Relaxed surfaces of InAsZnSe3 (Pmn21)

Miller indices refer to the conventional cell with roughly a = 8.0 Å, b = 8.4 Å, c = 9.1 Å. A slab's termination, or an adsorbate's site, needn't be the most stable one. Unless it was free, the lattice is the bulk crystal's, which may come from another functional.

A (100) slab (8 As, 8 In, 24 Se and 8 Zn atoms), relaxed in r2SCAN+rVV10 with the first 18 atoms held:
48
Lattice="8.6446 0 0 0 9.2245 0 0 0 30.1622" pbc="T T F"
As 0.613 0.576 13.082
In 5.179 2.134 13.082
Se 1.99 2.596 13.082
In 7.821 4.162 13.082
As 4.269 6.059 13.082
Se 6.513 7.026 13.082
Se 7.885 1.161 14.988
Se 4.651 4.64 14.995
Zn 6.319 8.525 14.983
Se 3.993 0.028 15.168
Zn 2.326 3.912 15.179
Se 0.76 5.774 15.174
As 4.376 1.447 17.08
Se 2.132 2.414 17.08
As 8.032 5.188 17.08
In 3.465 6.746 17.08
Se 6.655 7.208 17.08
In 0.823 8.775 17.08
Se 0.544 5.66 7.229
Se 3.824 9.114 7.2
Zn 2.577 4.924 8.247
In 4.199 6.861 8.788
Se 2.219 2.588 8.932
In 1.106 8.493 8.891
As 4.334 1.289 8.999
Se 6.802 7.393 8.981
As 7.93 5.245 9.199
Se 3.876 8.894 10.816
Zn 2.325 3.883 10.997
Se 0.843 5.839 11
Se 7.899 1.146 11.196
Se 4.656 4.684 11.18
Zn 6.337 8.507 11.163
Se 3.988 0.071 18.982
Zn 2.307 3.895 18.999
Se 0.746 5.758 18.967
Se 7.802 1.226 19.162
Zn 6.32 8.495 19.166
Se 4.769 4.282 19.346
As 0.715 0.632 20.963
Se 1.843 2.781 21.181
As 4.31 5.901 21.163
Se 6.425 7.2 21.23
In 7.539 3.881 21.271
In 4.445 2.249 21.375
Zn 6.068 0.312 21.915
Se 8.101 1.047 22.934
Se 4.82 4.502 22.963

A (011) slab (8 As, 8 In, 24 Se and 8 Zn atoms), relaxed in r2SCAN+rVV10 with the first 18 atoms held:
48
Lattice="7.9975 0 0 0 12.642 0 0 0 25.6602" pbc="T T F"
In 0 0.071 11.525
Se 2.086 5.706 11.491
Se 5.912 5.706 11.491
Se 2.093 10.455 11.472
Se 5.905 10.455 11.472
In 0 3.358 12.066
As 3.999 11.821 12.073
As 3.999 4.409 12.183
In 3.999 8.222 13.478
Se 1.913 1.89 14.165
Se 6.085 1.89 14.165
As 0 7.618 14.332
Se 0 11.519 14.438
Se 3.999 5.238 14.481
Se 3.999 11.289 14.459
Se 0 5.202 14.709
Zn 2.097 4.012 15.364
Zn 5.9 4.012 15.364
In 3.999 1.59 7.468
Se 3.999 11.419 7.733
Se 3.999 4.948 8.024
As 0 1.546 8.235
Se 0 5.281 8.179
Se 1.857 8.384 8.245
Se 6.14 8.384 8.245
Se 0 11.777 8.326
Zn 2.171 10.752 9.07
Zn 5.827 10.752 9.07
Zn 2.001 4.384 9.319
Zn 5.997 4.384 9.319
In 3.999 7.135 9.421
As 0 7.35 9.435
Se 1.926 1.961 9.665
Se 6.071 1.961 9.665
As 0 1.105 15.421
Zn 1.912 10.579 15.608
Zn 6.086 10.579 15.608
Se 1.869 8.141 15.775
Se 6.129 8.141 15.775
In 3.999 1.112 16.479
Se 2.185 3.83 17.782
Se 5.813 3.83 17.782
As 3.999 5.387 17.834
In 0 5.863 17.761
As 3.999 10.025 17.875
Se 2.13 11.517 17.874
Se 5.868 11.517 17.874
In 0 9.236 18.358

A (110) slab (8 As, 8 In, 24 Se and 8 Zn atoms), relaxed in r2SCAN+rVV10 with the first 18 atoms held:
48
Lattice="9.2245 0 0 0 11.7767 0 0 0 25.8486" pbc="T T F"
In 6.746 2.887 10.875
In 4.162 8.751 10.898
Zn 8.525 11.145 11.273
As 1.447 2.219 11.493
Zn 3.912 5.015 11.497
As 0.576 7.697 11.873
Se 1.161 9.999 12.34
Se 0.028 3.799 12.637
Se 2.596 6.686 12.808
Se 7.208 0.546 13.041
Se 4.64 3.433 13.211
Se 5.774 9.01 13.509
As 5.188 11.312 13.976
Zn 8.525 2.217 14.352
As 6.059 5.013 14.355
Zn 3.912 7.864 14.576
In 2.134 4.345 14.974
In 8.775 10.258 14.951
Se 7.284 6.722 7.087
Se 4.455 9.43 7.428
Se 5.654 3.645 7.508
As 5.21 5.961 8.066
As 5.713 11.139 8.295
In 1.992 10.455 8.618
In 8.409 4.696 8.918
Zn 8.068 8.101 8.859
Zn 4.306 2.569 9.122
Se 1.038 7.39 9.546
Se 0.04 1.21 9.859
Se 2.436 3.858 9.949
Se 4.194 0.352 9.955
Se 6.948 9.798 10.037
Se 5.812 6.17 10.454
Se 1.2 1.062 15.395
Se 2.335 9.211 15.812
Se 7.048 3.374 15.899
Se 8.806 6.88 15.893
Se 4.652 6.022 15.99
Se 5.65 11.619 16.303
Zn 8.918 4.664 16.727
In 3.797 2.536 16.931
Zn 3.456 10.908 16.99
In 6.604 8.554 17.231
As 1.101 7.87 17.554
As 0.598 1.271 17.783
Se 1.041 3.588 18.341
Se 9.067 9.579 18.42
Se 2.672 0.51 18.761

A (111) slab (12 As, 12 In, 36 Se and 12 Zn atoms), relaxed in r2SCAN+rVV10 with the first 28 atoms held:
72
Lattice="11.7767 0 0 5.4311 10.9341 0 0 0 28.7733" pbc="T T F"
Se 2.065 1.977 11.542
Se 10.522 7.671 11.525
In 6.95 3.951 11.698
In 8.889 1.276 12.123
Se 10.576 3.952 12.586
Se 4.367 5.062 12.952
Se 13.775 9.179 12.963
In 12.863 6.118 13.104
Zn 12.408 2.563 13.413
Zn 9.344 7.832 13.724
Se 8.198 9.975 13.823
As 5.896 9.231 13.902
Se 7.91 5.889 13.985
Se 11.23 0.503 14.198
As 4.08 3.317 14.605
As 12.194 9.762 14.69
As 9.558 4.256 14.752
Se 7.978 2.444 14.955
Se 1.778 3.56 15.313
Se 11.176 7.671 15.332
In 14.802 6.866 15.707
Zn 9.559 0.909 16.011
Zn 6.762 6.334 16.079
Se 5.609 8.473 16.183
Se 5.091 4.519 16.478
Se 13.842 9.759 16.495
In 1.519 0.799 16.651
In 8.889 9.058 17.075
In 2.371 4.416 7.185
Se 4.274 7.291 7.756
Se 1.618 1.68 7.891
Se 9.509 7.924 7.913
In 6.805 9.474 7.979
Se 8.135 2.202 8.807
Se 13.21 9.092 8.949
As 5.898 1.426 9.02
Zn 5.756 5.895 8.969
Se 4.794 3.647 9.099
Zn 9.148 0.109 9.325
As 9.447 6.429 9.59
As 12.092 1.991 9.774
As 14.83 7.499 9.804
Se 13.373 5.53 9.878
Se 16.724 10.637 10.253
Se 7.158 6.754 10.624
In 8.579 9.98 10.722
Zn 3.185 4.062 11.022
Zn 12.148 9.461 11.12
Se 5.626 0.714 11.335
Se 5.118 0.693 17.48
Se 10.703 1.951 17.923
In 7.272 2.915 17.981
Se 8.211 6.069 18.094
Zn 12.418 10.347 18.343
Zn 3.901 4.632 18.737
As 12.187 6.109 18.703
Se 14.532 6.783 18.74
Se 2.544 2.621 18.855
Se 11.449 8.294 19.5
As 10.49 0.151 19.572
As 4.125 0.949 19.677
As 6.524 6.461 19.87
Se 7.902 10.173 19.927
Zn 9.162 8.162 20.234
Se 8.165 0.23 20.271
Zn 12.508 2.858 20.367
Se 5.598 4.334 20.398
In 9.077 3.796 20.544
Se 11.908 5.116 20.852
In 13.843 8.251 21.362
Se 11.256 1.26 21.536
Se 8.121 6.579 21.646

A (010) slab (8 As, 8 In, 24 Se and 8 Zn atoms), relaxed in r2SCAN+rVV10 with the first 32 atoms held:
48
Lattice="7.9975 0 0 0 9.2245 0 0 0 33.2755" pbc="T T F"
In 0 2.479 11.459
Se 1.913 9.197 11.986
Se 6.085 9.197 11.986
As 3.999 3.165 12.262
As 0 7.777 12.369
Se 2.086 4.584 12.645
Se 5.912 4.584 12.645
In 3.999 7.091 13.172
Zn 2.097 0.7 14.312
Zn 5.9 0.7 14.312
Se 3.999 2.199 14.506
Se 0 2.016 14.648
In 3.999 5.062 15.815
Se 2.093 8.063 15.878
Se 5.905 8.063 15.878
As 0 4.036 16.025
As 3.999 8.649 17.251
Se 1.906 3.451 17.397
Se 6.091 3.451 17.397
In 0 0.45 17.461
Se 3.999 6.629 18.628
Se 0 6.811 18.77
Zn 1.901 5.312 18.964
Zn 6.096 5.312 18.964
In 0 2.479 20.103
Se 1.913 9.197 20.631
Se 6.085 9.197 20.631
As 3.999 3.165 20.906
As 0 7.777 21.014
Se 2.086 4.584 21.289
Se 5.912 4.584 21.289
In 3.999 7.091 21.817
In 3.999 4.804 7.278
As 0 3.2 7.575
Se 1.805 3.391 9.001
Se 6.193 3.391 9.001
Se 3.999 6.553 9.532
Se 0 6.866 10.128
Zn 2.022 5.498 10.375
Zn 5.976 5.498 10.375
Zn 1.977 0.886 22.9
Zn 6.021 0.886 22.9
Se 3.999 2.253 23.148
Se 0 1.941 23.743
Se 2.194 8.003 24.274
Se 5.803 8.003 24.274
As 3.999 7.812 25.701
In 0 0.192 25.998

A (120) slab (12 As, 12 In, 36 Se and 12 Zn atoms), relaxed in r2SCAN+rVV10 with the first 32 atoms held:
72
Lattice="9.2245 0 0 0 18.1816 0 0 0 27.3475" pbc="T T F"
As 0.576 17.298 11.361
Se 0.028 10.49 11.524
In 2.134 8.091 11.576
Zn 8.525 5.877 11.674
Zn 3.912 14.638 11.871
Se 4.64 10.025 12.021
In 6.746 12.424 11.969
As 5.188 3.217 12.184
Se 5.774 0.888 12.485
Se 2.596 16.643 12.573
Se 7.026 7.457 12.749
As 1.447 11.991 12.77
Se 1.161 5.128 13.05
Se 0.028 13.856 13.343
In 8.775 2.534 13.447
Zn 8.525 9.222 13.482
Zn 3.912 0.147 13.865
In 4.162 6.835 13.9
Se 4.64 13.695 14.004
Se 5.774 4.241 14.298
Se 2.414 1.912 14.599
As 6.059 15.56 14.577
Se 7.208 10.907 14.775
Se 1.161 8.481 14.862
As 0.576 6.152 15.164
Se 0.028 17.526 15.327
In 2.134 15.127 15.378
Zn 8.525 12.912 15.477
Zn 3.912 3.492 15.673
In 6.746 1.278 15.772
Se 4.64 17.061 15.823
As 5.188 10.253 15.986
Se 7.179 15.024 7.165
Se 0.149 3.437 7.657
In 6.578 5.24 8.449
As 5.172 14.516 8.364
Zn 7.917 16.98 8.393
Se 6.823 0.841 8.472
Se 5.632 12.152 8.482
Se 0.913 16.393 9.196
As 1.021 4.561 9.419
Se 9.145 6.667 9.434
In 8.457 13.745 9.529
Zn 8.567 1.972 9.572
In 4.413 18.092 9.94
Se 4.572 6.762 10.101
Zn 4.273 11.636 10.315
Se 5.836 15.435 10.561
As 6.03 8.475 10.724
Se 2.4 13.066 10.773
Se 7.261 3.795 11.038
Se 1.149 1.448 11.068
Se 2.649 5.574 16.31
Se 5.761 7.921 16.279
As 1.417 0.894 16.624
Se 7.012 14.485 16.574
Se 1.223 12.115 16.787
Zn 8.885 15.914 17.032
Se 9.184 2.607 17.246
In 9.025 9.458 17.408
Zn 3.955 7.398 17.775
In 3.845 13.806 17.819
Se 4.532 2.702 17.914
As 5.633 4.808 17.928
Se 5.526 11.158 18.151
In 1.965 4.129 18.898
Se 2.211 8.528 18.876
Se 1.019 15.398 18.865
Zn 3.305 10.571 18.954
As 0.56 13.035 18.983
Se 4.761 5.932 19.69
Se 2.567 12.527 20.183
